Relaxed structures: I4mm BaSrTi2O6(110) [perovskite (100)] on Fd-3m Ge(100)

1 cell of BaSrTi2O6(110) on 2 of Ge(100), with [1-1-1] along [001]; the film is strained by +1.5% and +0.9% in the plane and −0.5% along its normal. The learned potential PET-MAD placed the film on the substrate, for up to three pairs of terminations. DFT then relaxed up to 6 Å on each side of the interface, with the rest of the substrate held and the rest of the film rigid, and the same atoms of each slab alone.

The strained slab of I4mm BaSrTi2O6(110) [perovskite (100)] alone (5 Ba, 30 O, 5 Sr and 10 Ti atoms), relaxed in r2SCAN+rVV10:
50
Lattice="4.0008 4.0008 0 -4.0008 4.0008 0 0 0 30.72" pbc="T T F"
O 0.039 3.955 6.575
O -1.934 5.928 6.572
O 2.062 5.885 6.575
O -0.002 7.95 6.573
Ti -0.125 1.762 6.67
Ti -0.119 5.771 6.671
Ba -2.058 3.83 8.449
Sr 1.915 3.804 8.359
O 0.019 1.903 8.514
O -0.006 5.887 8.516
Ti -0.123 1.766 10.494
O -0.014 3.911 10.474
Ti -0.125 5.765 10.494
O -1.977 5.876 10.479
O 2.025 5.884 10.48
O 0.001 7.913 10.487
O -0.014 1.888 12.427
Sr -2.089 3.792 12.427
Ba 1.936 3.825 12.427
O 0.014 5.898 12.427
Ti -0.115 1.78 14.388
O 0.001 3.904 14.398
Ti -0.115 5.78 14.389
O -1.977 5.876 14.389
O 2.023 5.875 14.389
O 0.002 7.905 14.38
O 0.014 1.897 16.351
Ba -2.065 3.825 16.35
Sr 1.912 3.792 16.35
O -0.014 5.888 16.351
Ti -0.115 1.779 18.312
O 0.002 3.904 18.303
Ti -0.115 5.78 18.311
O -1.978 5.875 18.313
O 2.023 5.876 18.313
O 0.001 7.905 18.321
Sr -2.097 3.793 20.235
Ba 1.937 3.824 20.226
O -0.019 1.875 20.258
O 0.033 5.914 20.252
O -0.037 3.883 22.218
O -2.004 5.847 22.21
Ti -0.099 1.789 22.27
Ti -0.103 5.785 22.27
O 1.997 5.854 22.273
O -0.029 7.884 22.267
Sr 1.898 3.776 23.868
O 0.055 1.937 24.149
Ba -2.072 3.815 24.151
O -0.036 5.862 24.153

The interface (5 Ba, 32 Ge, 4 H, 30 O, 5 Sr and 10 Ti atoms), relaxed in r2SCAN+rVV10:
86
Lattice="4.0008 4.0008 0 -4.0008 4.0008 0 0 0 56" pbc="T T F"
H -1.188 2.007 7.28
H 1.194 2.016 7.275
H -1.188 6.008 7.28
H 1.194 6.016 7.275
Ge 0.005 2.009 8.22
Ge 0.005 6.01 8.22
Ge 0.003 0.008 9.597
Ge 0.003 4.009 9.597
Ge -1.997 4.005 11.006
Ge 2.004 4.005 11.006
Ge -2 2.005 12.427
Ge 2.001 2.005 12.427
Ge 0 2 13.844
Ge 0 6.001 13.844
Ge 0 0 15.258
Ge 0 4.001 15.258
Ge -2 4.001 16.673
Ge 2 4.001 16.673
Ge -2 2 18.087
Ge 2 2 18.087
Ge 0 2 19.502
Ge 0 6.001 19.502
Ge 0 0 20.916
Ge 0 4.001 20.916
Ge -2 4.001 22.331
Ge 2 4.001 22.331
Ge -2 2 23.745
Ge 2 2 23.745
Ge 0 2.006 25.159
Ge 0 5.993 25.159
Ge -3.935 4 26.56
Ge 0.031 4 26.595
Ge 2.077 3.994 27.995
Ge -1.966 3.994 28.054
Ge 1.154 2.04 29.222
Ge 1.156 5.949 29.224
O 1.794 1.955 31.097
Ba 3.58 3.988 31.108
O 1.8 6.057 31.098
Sr -0.483 3.984 31.248
O -0.277 2.01 33.049
O 1.685 4.022 33.026
O -0.277 6.002 33.047
Ti 1.596 1.949 33.053
O -2.331 4.021 33.067
Ti 1.597 5.954 33.052
O 1.73 2.039 35.01
Sr 3.614 3.946 35.018
Ba -0.351 3.97 35.024
O 1.709 6.001 35.009
Ti 1.598 1.914 36.964
O -0.265 2.01 36.964
O -2.288 4.039 36.973
O 1.714 4.039 36.955
Ti 1.597 5.915 36.963
O -0.266 6.01 36.964
O 1.698 2.022 38.926
Sr -0.377 3.927 38.926
Ba 3.648 3.96 38.925
O 1.726 6.033 38.926
Ti 1.597 1.914 40.886
O -0.266 2.009 40.888
O -2.287 4.039 40.879
O 1.713 4.039 40.897
Ti 1.598 5.915 40.887
O -0.265 6.011 40.888
O 1.726 2.032 42.85
Sr 3.624 3.927 42.849
Ba -0.352 3.96 42.849
O 1.698 6.023 42.85
Ti 1.587 1.901 44.779
O -0.261 2.009 44.798
O -2.298 4.049 44.804
O 1.715 4.05 44.787
Ti 1.589 5.903 44.78
O -0.259 6.023 44.794
O 1.706 2.022 46.757
Ba 3.652 3.961 46.822
O 1.728 6.035 46.759
Sr -0.376 3.935 46.908
Ti 1.593 1.905 48.605
Ti 1.586 5.897 48.608
O -0.22 2.06 48.711
O -2.251 4.087 48.707
O 1.711 4.084 48.713
O -0.225 6.017 48.709

The strained slab of I4mm BaSrTi2O6(110) [perovskite (100)] alone (5 Ba, 30 O, 5 Sr and 10 Ti atoms), relaxed in r2SCAN+rVV10:
50
Lattice="4.0008 4.0008 0 -4.0008 4.0008 0 0 0 30.72" pbc="T T F"
O 1.675 2.002 6.561
Ba 3.655 3.955 6.567
O 1.774 6.07 6.565
Sr -0.372 3.914 6.844
Ti 1.624 1.923 8.448
Ti 1.628 5.929 8.448
O -0.286 5.993 8.448
O -0.285 1.984 8.509
O -2.316 4.018 8.498
O 1.695 4.019 8.459
O 1.748 2.045 10.46
Sr 3.626 3.932 10.481
Ba -0.342 3.964 10.492
O 1.698 6.013 10.454
Ti 1.604 1.916 12.405
O -0.259 2.011 12.406
O -2.281 4.04 12.415
O 1.72 4.04 12.397
Ti 1.604 5.916 12.405
O -0.259 6.011 12.406
O 1.704 2.024 14.368
Sr -0.37 3.929 14.367
Ba 3.655 3.962 14.367
O 1.733 6.035 14.368
Ti 1.604 1.916 16.328
O -0.259 2.01 16.33
O -2.28 4.04 16.321
O 1.72 4.04 16.338
Ti 1.604 5.916 16.329
O -0.259 6.012 16.33
O 1.733 2.034 18.292
Sr 3.631 3.929 18.291
Ba -0.346 3.962 18.291
O 1.704 6.025 18.292
Ti 1.593 1.902 20.221
O -0.254 2.011 20.24
O -2.291 4.05 20.246
O 1.721 4.051 20.229
Ti 1.595 5.904 20.222
O -0.253 6.024 20.236
O 1.712 2.023 22.199
O 1.734 6.036 22.201
Ba 3.658 3.962 22.264
Sr -0.37 3.937 22.35
Ti 1.599 1.906 24.047
Ti 1.592 5.898 24.05
O -2.245 4.088 24.149
O -0.214 2.062 24.152
O 1.718 4.085 24.154
O -0.218 6.018 24.151
